Relaxed structures: P63/mmc MnTe(0001) on R-3c Al2O3(0001)

4 cells of MnTe(0001) on 3 of Al2O3(0001), with [2-1-10] along [10-10]; the film is strained by +0.0% and +0.0% in the plane and +0.1% along its normal. The learned potential PET-MAD placed the film on the substrate, for up to three pairs of terminations. DFT then relaxed up to 6 Å on each side of the interface, with the rest of the substrate held and the rest of the film rigid, and the same atoms of each slab alone.

The interface (48 Al, 28 Mn, 72 O and 28 Te atoms), relaxed in r2SCAN+rVV10:
176
Lattice="0 8.2256 0 -7.1236 -4.1128 0 0 0 56" pbc="T T F"
Al -2.374 -1.37 6.894
Al -4.748 2.742 6.894
Al 0.001 2.742 6.894
O -6.32 -2.845 7.087
O -4.053 -1.332 7.086
O -6.249 0.062 7.087
O -1.5 0.062 7.087
O -3.945 1.268 7.087
O -6.427 2.781 7.086
O -1.678 2.781 7.086
O -3.874 4.175 7.087
O -1.571 5.381 7.087
Al -2.374 1.37 7.969
Al -4.749 5.483 7.969
Al 0 5.483 7.969
Al -4.749 0 8.233
Al 0 0 8.233
Al -2.374 4.112 8.233
O -5.489 -1.463 9.233
O -3.112 0.089 9.233
O -5.646 1.371 9.234
O -0.896 1.371 9.234
O -3.115 2.649 9.233
O -5.486 4.202 9.233
O -0.737 4.202 9.233
O -3.271 5.484 9.234
O -0.74 6.762 9.233
Al -4.749 2.741 10.108
Al 0 2.741 10.108
Al -2.374 6.854 10.108
Al -4.749 -2.742 10.565
Al -2.375 1.371 10.565
Al 0 5.484 10.565
O -6.396 -2.631 11.411
O -3.829 -1.371 11.411
O -6.396 -0.111 11.411
O -1.647 -0.111 11.411
O -4.022 1.482 11.411
O -6.203 2.742 11.411
O -1.454 2.742 11.411
O -4.022 4.001 11.411
O -1.647 5.595 11.411
Al -4.749 0 12.249
Al 0 0 12.249
Al -2.374 4.113 12.249
Al -2.374 -1.371 12.731
Al -4.749 2.742 12.731
Al 0 2.742 12.731
O -5.476 -1.259 13.569
O -3.295 0 13.569
O -5.476 1.26 13.569
O -0.727 1.259 13.569
O -3.102 2.853 13.569
O -5.669 4.113 13.569
O -0.92 4.113 13.569
O -3.102 5.372 13.569
O -0.727 6.966 13.569
Al -4.749 -2.742 14.407
Al -2.374 1.371 14.407
Al 0 5.484 14.407
Al -4.749 0 14.89
Al 0 0 14.89
Al -2.374 4.113 14.89
O -6.203 -2.742 15.728
O -4.022 -1.482 15.728
O -6.396 0.111 15.728
O -1.647 0.111 15.728
O -3.829 1.371 15.728
O -6.396 2.63 15.728
O -1.647 2.631 15.728
O -4.022 4.224 15.728
O -1.454 5.484 15.728
Al -2.374 -1.371 16.566
Al -4.749 2.742 16.566
Al 0 2.742 16.566
Al -4.749 -2.742 17.049
Al -2.374 1.371 17.049
Al 0 5.484 17.049
O -5.669 -1.371 17.887
O -3.102 -0.111 17.887
O -5.476 1.482 17.887
O -0.727 1.482 17.887
O -3.295 2.742 17.887
O -5.476 4.001 17.887
O -0.727 4.001 17.887
O -3.102 5.595 17.887
O -0.92 6.855 17.887
Al -4.739 0 18.738
Al -2.379 4.12 18.733
Al -0.007 8.219 18.741
Al -7.123 -1.37 19.166
Al -2.376 -1.372 19.205
Al -4.752 2.743 19.202
O -6.393 -2.809 20.096
O -4.019 -1.276 20.06
O -6.248 -0.015 20.098
O -1.472 0.004 20.06
O -4.017 1.268 20.056
O -6.396 2.841 20.069
O -1.611 2.827 20.084
O -3.845 4.119 20.055
O -1.635 5.386 20.061
Al -2.382 1.357 21.067
Al -4.738 5.484 21.079
Al -0.013 5.5 21.09
Al -4.743 0.006 21.341
Al -2.381 4.124 21.329
Al -0.01 8.213 21.352
Al 0 2.743 22.145
O -5.434 -1.408 22.226
O -3.178 0.101 22.214
O -5.622 1.32 22.218
O -0.883 1.301 22.23
O -3.081 2.7 22.174
O -5.554 4.206 22.216
O -0.818 4.223 22.231
O -3.247 5.422 22.217
O -0.723 6.817 22.236
Al -2.396 -1.37 22.543
Al -4.745 2.744 22.498
Te -3.88 2.831 25.311
Te -2.84 -1.315 25.446
Mn -2.282 1.046 26.639
Mn -2.254 4.579 26.689
Mn -4.949 -1.329 27.151
Mn -5.336 2.789 27.497
Te -0.496 2.784 28.05
Te -0.538 6.894 28.812
Te -4.071 0.724 28.898
Te -4.076 4.856 28.917
Mn -1.618 0.749 30.35
Mn -1.622 4.825 30.365
Mn -5.199 -1.32 30.499
Mn -5.345 2.786 30.475
Te -6.414 -3.383 32.065
Te -2.852 -1.327 32.065
Te -6.414 0.73 32.065
Te -2.852 2.786 32.065
Mn -5.227 -1.327 33.709
Mn -1.665 0.73 33.709
Mn -5.227 2.786 33.709
Mn -1.665 4.842 33.709
Te -4.04 0.729 35.353
Te -0.478 2.786 35.353
Te -4.04 4.842 35.353
Te -0.478 6.899 35.353
Mn -5.227 -1.327 36.997
Mn -1.665 0.73 36.997
Mn -5.227 2.786 36.997
Mn -1.665 4.842 36.997
Te -6.414 -3.383 38.64
Te -2.852 -1.327 38.64
Te -6.414 0.73 38.64
Te -2.852 2.786 38.64
Mn -5.227 -1.327 40.284
Mn -1.665 0.73 40.284
Mn -5.227 2.786 40.284
Mn -1.665 4.842 40.284
Te -4.04 0.729 41.928
Te -0.478 2.786 41.928
Te -4.04 4.842 41.928
Te -0.478 6.899 41.928
Mn -1.554 0.729 43.601
Mn -1.554 4.842 43.601
Mn -5.336 -1.321 43.73
Mn -5.336 2.791 43.73
Te -2.845 -1.327 45.149
Te -2.845 2.786 45.149
Te -6.445 -3.383 45.671
Te -6.445 0.729 45.671
Mn -1.913 0.729 46.879
Mn -1.913 4.841 46.879
Mn -4.751 -1.316 47.323
Mn -4.751 2.797 47.323
Te -3.71 0.738 48.873
Te -3.71 4.851 48.873

The strained slab of P63/mmc MnTe(0001) alone (28 Mn and 28 Te atoms), relaxed in r2SCAN+rVV10:
56
Lattice="0 8.2256 0 -7.1236 -4.1128 0 0 0 38.4" pbc="T T F"
Te -3.763 2.791 7.487
Te -3.016 -1.323 7.663
Mn -2.326 0.97 8.964
Mn -2.326 4.611 8.967
Mn -4.983 -1.322 9.493
Mn -5.258 2.788 9.668
Te -0.537 2.791 10.372
Te -0.514 6.901 10.966
Te -4.089 0.736 11.188
Te -4.091 4.847 11.194
Mn -1.587 0.761 12.563
Mn -1.582 4.804 12.556
Mn -5.364 2.791 12.721
Mn -5.202 -1.321 12.779
Te -6.418 -3.382 14.34
Te -2.856 -1.326 14.34
Te -6.418 0.731 14.34
Te -2.856 2.787 14.34
Mn -5.231 -1.326 15.984
Mn -1.669 0.731 15.984
Mn -5.231 2.787 15.984
Mn -1.669 4.843 15.984
Te -4.043 0.731 17.628
Te -0.482 2.787 17.628
Te -4.043 4.843 17.628
Te -0.482 6.9 17.628
Mn -5.231 -1.326 19.271
Mn -1.669 0.731 19.271
Mn -5.231 2.787 19.271
Mn -1.669 4.843 19.271
Te -6.418 -3.382 20.915
Te -2.856 -1.326 20.915
Te -6.418 0.731 20.915
Te -2.856 2.787 20.915
Mn -5.231 -1.326 22.559
Mn -1.669 0.731 22.559
Mn -5.231 2.787 22.559
Mn -1.669 4.843 22.559
Te -4.043 0.731 24.203
Te -0.482 2.787 24.203
Te -4.043 4.843 24.203
Te -0.482 6.9 24.203
Mn -1.558 0.73 25.875
Mn -1.558 4.843 25.875
Mn -5.34 -1.32 26.004
Mn -5.34 2.792 26.004
Te -2.849 -1.326 27.424
Te -2.849 2.787 27.424
Te -6.448 -3.382 27.946
Te -6.448 0.73 27.946
Mn -1.917 0.73 29.153
Mn -1.917 4.842 29.153
Mn -4.754 -1.315 29.598
Mn -4.754 2.798 29.598
Te -3.714 0.739 31.148
Te -3.714 4.852 31.148
